Relaxed structures from a DFT study of these cases:
- tetrakis(tert-butoxo)hafnium adsorbed on a full inhibitor layer of 3-hexyne (bound by hexyne → C6H9* + ½ H2; 3.4 per nm²) on bare W(110)
- the reaction Hf(OtBu)4 → C16H35HfO4* + H* (by C-H scission; Hf(OtBu)4 = tetrakis(tert-butoxo)hafnium) at a full inhibitor layer of 3-hexyne (bound by hexyne → C6H9* + ½ H2; 3.4 per nm²) on bare W(110)
- the reaction Hf(OtBu)4 → Hf(OtBu)3* + OtBu* (Hf(OtBu)4 = tetrakis(tert-butoxo)hafnium) at a full inhibitor layer of 3-hexyne (bound by hexyne → C6H9* + ½ H2; 3.4 per nm²) on bare W(110)
- tetrakis(tert-butoxo)hafnium adsorbed on a full inhibitor layer of 3-hexyne (bound by hexyne → C6H9* + ½ H2; 3.4 per nm²), less one molecule per cell, on bare W(110)
- the reaction Hf(OtBu)4 → C16H35HfO4* + H* (by C-H scission; Hf(OtBu)4 = tetrakis(tert-butoxo)hafnium) at a full inhibitor layer of 3-hexyne (bound by hexyne → C6H9* + ½ H2; 3.4 per nm²), less one molecule per cell, on bare W(110)
- the reaction Hf(OtBu)4 → Hf(OtBu)3* + OtBu* (Hf(OtBu)4 = tetrakis(tert-butoxo)hafnium) at a full inhibitor layer of 3-hexyne (bound by hexyne → C6H9* + ½ H2; 3.4 per nm²), less one molecule per cell, on bare W(110)

They can include metastable forms and reference structures, such as a clean host or a free molecule. Learned potentials proposed many of the starting structures, and made any amorphous part.

A slab (C40H72HfO4W84), relaxed in r2SCAN+rVV10 with the first 42 atoms held:
201
Lattice="12.9382 0 0 -5.9863 11.47 0 0 0 30" pbc="T T F"
W 3.862 0.273 6
W 11.586 0.819 6
W 6.373 1.365 6
W 1.159 1.912 6
W 8.883 2.458 6
W 3.669 3.004 6
W -1.545 3.55 6
W 6.179 4.096 6
W 0.965 4.643 6
W 8.69 5.189 6
W 3.476 5.735 6
W -1.738 6.281 6
W 5.986 6.827 6
W 0.772 7.374 6
W 8.497 7.92 6
W 3.283 8.466 6
W -1.931 9.012 6
W 5.793 9.558 6
W 0.579 10.104 6
W -4.635 10.651 6
W 3.09 11.197 6
W 0 0 8.235
W 7.724 0.546 8.235
W 2.51 1.092 8.235
W 10.235 1.639 8.235
W 5.021 2.185 8.235
W -0.193 2.731 8.235
W 7.531 3.277 8.235
W 2.317 3.823 8.235
W 10.042 4.37 8.235
W 4.828 4.916 8.235
W -0.386 5.462 8.235
W 7.338 6.008 8.235
W 2.124 6.554 8.235
W -3.09 7.101 8.235
W 4.635 7.647 8.235
W -0.579 8.193 8.235
W 7.145 8.739 8.235
W 1.931 9.285 8.235
W -3.283 9.832 8.235
W 4.441 10.378 8.235
W -0.772 10.924 8.235
W 6.366 1.376 10.441
W -1.74 6.289 10.437
W 3.85 0.264 10.481
W 11.566 0.801 10.491
W 1.159 1.906 10.484
W 8.882 2.44 10.457
W 3.669 3.024 10.452
W -1.543 3.554 10.463
W 6.168 4.086 10.49
W 0.976 4.656 10.489
W 8.678 5.172 10.463
W 3.473 5.739 10.47
W 5.988 6.825 10.492
W 0.775 7.381 10.491
W 8.519 7.934 10.46
W 3.305 8.475 10.515
W -1.93 9.015 10.466
W 5.817 9.567 10.479
W 0.573 10.106 10.468
W -4.632 10.637 10.45
W 3.076 11.188 10.48
W -3.096 7.046 12.54
W 7.717 0.535 12.633
W 2.511 1.066 12.596
W 10.203 1.688 12.647
W 10.025 4.373 12.601
W -0.415 5.461 12.637
W 7.142 8.749 12.642
W -0.759 10.91 12.578
W 0.033 0.065 12.724
W 5.004 2.14 12.705
W -0.209 2.741 12.664
W 7.532 3.281 12.662
W 2.305 3.814 12.676
W 4.827 4.922 12.683
W 7.348 5.986 12.67
W 4.663 7.663 12.694
W -0.578 8.198 12.655
W 2.186 6.574 12.765
W 1.871 9.284 12.779
W -3.229 9.775 12.846
W 4.453 10.388 12.767
C 1.207 5.272 14.145
C 9.377 0.46 14.239
C 5.756 3.494 14.175
C 0.536 4.017 14.218
C 6.281 10.151 14.169
C 2.772 10.646 14.18
C 6.587 4.654 14.251
C 5.518 8.947 14.274
H -1.318 7.375 14.602
O -3.077 9.567 14.785
C 5.18 2.383 14.933
H -0.475 8.973 14.926
C 6.686 11.327 14.938
C 1.833 6.252 15.001
C 2.147 9.65 15.017
H 11.838 0.418 15.336
H 3.16 3.086 15.287
H -3.538 6.972 15.283
H 1.177 7.05 15.338
C -1.137 8.198 15.338
H 2.798 8.837 15.325
H 5.92 1.722 15.382
H 10.48 1.882 15.414
H 8.106 2.614 15.439
H -1.815 4.635 15.406
H -0.389 2.527 15.47
H 7.328 6.255 15.458
H 4.555 7.506 15.526
C 9.674 1.15 15.571
C 0.034 3.534 15.575
C 7.156 5.18 15.567
H 3.654 5.28 15.622
C 5.312 8.289 15.63
H -4.226 10.831 15.561
H 8.157 4.75 15.681
C 3.941 2.513 15.792
C -2.47 8.777 15.785
H 0.479 10.811 15.782
H 6.239 7.756 15.866
C -5.119 11.346 15.931
H 3.537 1.501 15.97
H 1.081 0.956 16.119
C -1.023 4.472 16.147
C 2.8 5.798 16.064
C -3.413 7.636 16.146
C 1.253 10.12 16.139
C 8.494 1.9 16.168
H -0.614 7.717 16.167
H 10.052 0.414 16.29
H 0.882 3.446 16.268
H 7.687 1.225 16.439
H -0.586 5.447 16.379
H 8.54 8.029 16.413
H 3.171 6.646 16.647
H 4.102 9.821 16.602
H 0.768 9.289 16.652
H -1.833 10.648 16.686
H 4.127 2.98 16.771
C 6.35 4.915 16.832
H 2.333 5.105 16.781
H 5.351 5.349 16.778
C 4.96 9.186 16.815
H 1.842 10.651 16.899
H -5.477 10.823 16.862
H 6.245 3.841 17
H -3.02 7.043 16.978
C -2.256 9.69 16.998
H 8.799 2.453 17.063
H -1.484 4.072 17.052
H 5.795 9.832 17.094
H -3.232 9.808 17.495
H 5.822 1.521 17.704
H 6.862 5.346 17.698
H 4.714 8.567 17.684
H -1.596 9.249 17.749
Hf 1.859 0.417 18.203
H 0.058 11.401 18.447
H 11.249 2.6 18.455
H 0.155 4.446 18.485
H 7.201 8.16 18.536
C 5.945 0.998 18.653
O 0.805 1.901 18.709
O 3.584 0.826 18.857
H 4.485 3.311 18.923
H 6.868 1.347 19.121
H -4.079 7.967 19.13
O -4.8 10.506 19.299
C 7.826 8.147 19.431
C 11.541 2.363 19.478
C 0.423 4.121 19.489
C 4.748 1.258 19.553
H 1.495 4.279 19.626
H 11.337 1.304 19.653
C 0.085 2.65 19.689
H 5.64 9.802 19.671
C 4.601 2.747 19.849
H 7.5 7.321 20.065
H 10.929 2.954 20.162
H -0.115 4.739 20.211
C 7.711 9.469 20.179
H 5.483 3.12 20.372
H 3.725 2.925 20.477
C 6.262 9.743 20.565
H -1.071 10.857 20.613
C 4.841 0.451 20.842
C 0.532 2.184 21.071
H -3.279 9.325 21.096
H 6.179 10.682 21.113
H 0.351 1.114 21.184
H 1.598 2.373 21.209
H 5.881 8.94 21.199
H 5.722 0.744 21.417
C -4.314 9.49 21.398
H 3.953 0.614 21.457
H -0.017 2.715 21.851
H -4.377 10.456 21.903
H 8.337 8.709 22.105

A slab (C40H72HfO4W84), relaxed in r2SCAN+rVV10 with the first 42 atoms held:
201
Lattice="12.9382 0 0 -5.9863 11.47 0 0 0 30" pbc="T T F"
W 3.862 0.273 6
W 11.586 0.819 6
W 6.373 1.365 6
W 1.159 1.912 6
W 8.883 2.458 6
W 3.669 3.004 6
W -1.545 3.55 6
W 6.179 4.096 6
W 0.965 4.643 6
W 8.69 5.189 6
W 3.476 5.735 6
W -1.738 6.281 6
W 5.986 6.827 6
W 0.772 7.374 6
W 8.497 7.92 6
W 3.283 8.466 6
W -1.931 9.012 6
W 5.793 9.558 6
W 0.579 10.104 6
W -4.635 10.651 6
W 3.09 11.197 6
W 0 0 8.235
W 7.724 0.546 8.235
W 2.51 1.092 8.235
W 10.235 1.639 8.235
W 5.021 2.185 8.235
W -0.193 2.731 8.235
W 7.531 3.277 8.235
W 2.317 3.823 8.235
W 10.042 4.37 8.235
W 4.828 4.916 8.235
W -0.386 5.462 8.235
W 7.338 6.008 8.235
W 2.124 6.554 8.235
W -3.09 7.101 8.235
W 4.635 7.647 8.235
W -0.579 8.193 8.235
W 7.145 8.739 8.235
W 1.931 9.285 8.235
W -3.283 9.832 8.235
W 4.441 10.378 8.235
W -0.772 10.924 8.235
W 6.373 1.379 10.443
W 3.67 3.027 10.444
W 3.858 0.284 10.468
W 11.569 0.8 10.49
W 1.16 1.914 10.478
W 8.89 2.442 10.458
W -1.537 3.56 10.471
W 6.173 4.089 10.483
W 0.973 4.661 10.493
W 8.688 5.177 10.471
W 3.472 5.74 10.469
W -1.74 6.291 10.465
W 5.989 6.823 10.491
W 0.771 7.383 10.49
W 8.514 7.91 10.46
W 3.301 8.472 10.516
W -1.931 9.013 10.479
W 5.813 9.561 10.47
W 0.571 10.112 10.463
W -4.633 10.643 10.452
W 3.075 11.186 10.476
W 7.726 0.534 12.633
W 2.537 1.048 12.617
W 10.207 1.69 12.647
W 10.041 4.396 12.614
W -3.112 7.037 12.632
W 7.127 8.741 12.642
W -3.248 9.842 12.641
W -0.745 10.96 12.605
W 0.037 0.056 12.712
W 5.013 2.153 12.682
W -0.206 2.742 12.662
W 7.554 3.283 12.663
W 2.331 3.804 12.661
W 4.845 4.918 12.678
W -0.406 5.458 12.687
W 7.36 5.995 12.678
W 4.656 7.651 12.692
W -0.601 8.236 12.668
W 2.179 6.561 12.757
W 1.836 9.272 12.777
W 4.447 10.383 12.754
O -2.357 8.408 14.117
C 6.206 10.156 14.139
C 9.386 0.442 14.222
C 5.793 3.472 14.158
C 0.63 3.963 14.224
C 1.233 5.255 14.167
C 2.79 10.622 14.164
C 6.59 4.654 14.264
C 5.5 8.922 14.273
C 5.22 2.355 14.908
C 6.714 11.256 14.943
C 1.92 6.211 15.003
C 2.196 9.607 14.996
H -4.265 10.546 15.148
H 5.961 1.685 15.342
H 3.234 3.103 15.262
H 2.854 8.785 15.259
H 11.955 0.395 15.437
H 10.536 1.834 15.387
H -0.13 2.312 15.365
H 1.299 7.027 15.358
H 8.392 8.418 15.425
H 8.157 2.584 15.481
H -1.577 6.382 15.521
C 9.722 1.111 15.55
C 0.297 3.304 15.561
C 7.109 5.133 15.62
H 3.77 5.255 15.573
H 7.144 6.223 15.602
H 4.632 7.475 15.59
C -2.393 8.343 15.579
H 8.154 4.81 15.689
H 9.065 6.828 15.718
H -0.367 7.649 15.711
C 5.339 8.305 15.658
H -1.073 10.041 15.659
C 3.979 2.475 15.754
H 0.658 10.849 15.838
C -5.021 11.01 15.785
H 3.531 1.48 15.882
H -1.577 4.316 15.858
H 6.298 7.836 15.901
H -2.705 10.506 15.9
C 2.907 5.737 16.038
C -1.365 7.329 16.012
C -3.775 7.88 15.979
H 1.238 3.126 16.101
C -1.994 9.707 16.133
C 1.326 10.038 16.141
H 10.105 0.354 16.243
H 1.348 0.514 16.173
C 8.566 1.86 16.19
C -0.658 4.116 16.418
H 7.767 1.183 16.483
H 0.73 9.217 16.544
H 3.263 6.572 16.647
H 4.048 9.778 16.616
H -5.291 10.29 16.617
H 2.46 5.009 16.732
H -0.208 5.07 16.694
H 4.161 2.887 16.758
C 4.955 9.215 16.824
C 6.368 4.681 16.873
H 5.334 5.025 16.884
H 6.364 3.593 16.955
H 1.937 10.421 16.973
H 8.903 2.403 17.08
H -1.391 7.195 17.097
H -3.925 7.995 17.053
H 5.741 9.933 17.063
H -1.777 9.616 17.207
H -0.93 3.588 17.334
H 5.821 1.362 17.629
H 11.636 1.453 17.714
H 4.778 8.61 17.719
H 6.868 5.084 17.76
Hf -3.85 10.902 18.114
H 0.098 11.213 18.293
H 7.253 7.611 18.501
O 3.579 0.532 18.646
C 5.937 0.792 18.551
H 0.723 2.791 18.643
H 10.917 0.187 18.715
C 11.402 1.165 18.739
H -3.368 6.622 18.717
O 0.619 0.193 18.93
H 4.385 3.034 18.914
O -3.666 9.255 19.037
H 6.831 1.149 19.068
H 10.699 1.893 19.15
C 4.702 0.957 19.421
C 7.319 7.966 19.531
C -0.266 1.109 19.575
C 0.43 2.461 19.641
H 6.728 8.88 19.62
C -3.302 7.002 19.738
C 4.492 2.415 19.805
C -4.17 8.242 19.915
H -2.259 7.239 19.953
H -0.23 3.216 20.073
H 6.884 7.206 20.182
H 1.328 2.39 20.257
H 3.596 2.525 20.417
H 5.348 2.777 20.378
H 9.311 6.213 20.418
H -1.099 10.494 20.365
C 4.777 0.07 20.658
H 5.951 11.051 20.914
C 12.385 0.575 20.972
H 3.867 0.171 21.253
H 5.631 0.348 21.279
C -4.072 8.774 21.339
H -4.66 9.687 21.438
H 11.692 1.236 21.495
H 0.369 0.513 21.552
H -3.034 8.996 21.589
H 8.487 8.038 22.05

A slab (C24H36W84), relaxed in r2SCAN+rVV10 with the first 42 atoms held:
144
Lattice="12.9382 0 0 -5.9863 11.47 0 0 0 25" pbc="T T F"
W 3.862 0.273 6
W 11.586 0.819 6
W 6.373 1.365 6
W 1.159 1.912 6
W 8.883 2.458 6
W 3.669 3.004 6
W -1.545 3.55 6
W 6.179 4.096 6
W 0.965 4.643 6
W 8.69 5.189 6
W 3.476 5.735 6
W -1.738 6.281 6
W 5.986 6.827 6
W 0.772 7.374 6
W 8.497 7.92 6
W 3.283 8.466 6
W -1.931 9.012 6
W 5.793 9.558 6
W 0.579 10.104 6
W -4.635 10.651 6
W 3.09 11.197 6
W 0 0 8.235
W 7.724 0.546 8.235
W 2.51 1.092 8.235
W 10.235 1.639 8.235
W 5.021 2.185 8.235
W -0.193 2.731 8.235
W 7.531 3.277 8.235
W 2.317 3.823 8.235
W 10.042 4.37 8.235
W 4.828 4.916 8.235
W -0.386 5.462 8.235
W 7.338 6.008 8.235
W 2.124 6.554 8.235
W -3.09 7.101 8.235
W 4.635 7.647 8.235
W -0.579 8.193 8.235
W 7.145 8.739 8.235
W 1.931 9.285 8.235
W -3.283 9.832 8.235
W 4.441 10.378 8.235
W -0.772 10.924 8.235
W 6.369 1.379 10.441
W -1.744 6.282 10.447
W 8.507 7.904 10.444
W 3.864 0.289 10.477
W 11.565 0.799 10.492
W 1.16 1.912 10.489
W 8.888 2.438 10.459
W 3.669 3.024 10.453
W -1.539 3.555 10.479
W 6.172 4.09 10.489
W 0.975 4.654 10.492
W 8.685 5.172 10.475
W 3.472 5.739 10.469
W 5.99 6.822 10.496
W 0.762 7.378 10.49
W 3.305 8.47 10.508
W -1.933 9.013 10.47
W 5.807 9.561 10.475
W 0.569 10.118 10.459
W -4.63 10.635 10.46
W 3.078 11.186 10.477
W 7.712 0.528 12.62
W 2.521 1.082 12.635
W 10.027 4.381 12.612
W -3.082 7.082 12.591
W -0.595 8.199 12.63
W 7.142 8.734 12.638
W -3.286 9.833 12.605
W -0.774 10.902 12.617
W 0.056 0.039 12.721
W 10.207 1.671 12.665
W 5.006 2.145 12.7
W -0.208 2.74 12.675
W 7.544 3.273 12.657
W 2.319 3.815 12.676
W 4.839 4.922 12.68
W -0.432 5.478 12.677
W 7.366 5.987 12.682
W 4.659 7.66 12.703
W 1.866 9.269 12.741
W 2.173 6.573 12.755
W 4.448 10.379 12.778
C 1.222 5.266 14.147
C 9.38 0.394 14.227
C 5.803 3.485 14.167
C 0.573 4.002 14.217
C 6.614 4.657 14.239
C 6.234 10.157 14.163
C 2.663 10.643 14.18
C 5.531 8.924 14.269
C 5.216 2.391 14.931
C 1.981 9.62 14.948
C 6.935 11.154 14.944
C 1.813 6.273 14.994
H 10.445 1.899 15.334
H 3.243 3.179 15.316
H 1.109 7.034 15.323
H -4.212 9.982 15.265
H 5.947 1.715 15.369
H -0.249 2.421 15.421
H 7.569 6.202 15.393
H 2.62 8.851 15.374
H 0.189 10.757 15.368
H 12.279 0.398 15.455
C 9.743 1.074 15.538
C 7.231 5.165 15.542
C 0.18 3.419 15.569
H 4.71 7.422 15.555
C 5.387 8.277 15.638
H 8.01 2.345 15.658
H 8.156 4.598 15.691
H 3.647 5.344 15.65
C 3.997 2.558 15.805
H -1.721 4.433 15.754
C 0.775 9.936 15.801
C -4.795 10.766 15.765
H 1.853 0.152 15.92
H 6.367 7.852 15.88
H 0.109 9.071 15.88
H 3.547 1.581 15.998
C 2.79 5.873 16.068
H 10.288 0.359 16.162
H 1.094 3.26 16.153
C 8.545 1.631 16.289
C -0.802 4.296 16.333
H -0.381 5.287 16.518
H 7.85 0.839 16.567
H 3.151 6.748 16.614
H 3.987 9.647 16.599
H 5.426 5.593 16.683
H 4.228 3.016 16.777
C 6.371 5.065 16.793
H 2.324 5.21 16.81
C 4.953 9.181 16.787
H 1.058 10.225 16.823
H -5.077 10.38 16.755
H 6.15 4.022 17.02
H 5.683 9.973 16.957
H 8.864 2.146 17.198
H -1.059 3.844 17.294
H 6.902 5.492 17.647
H 4.872 8.597 17.707
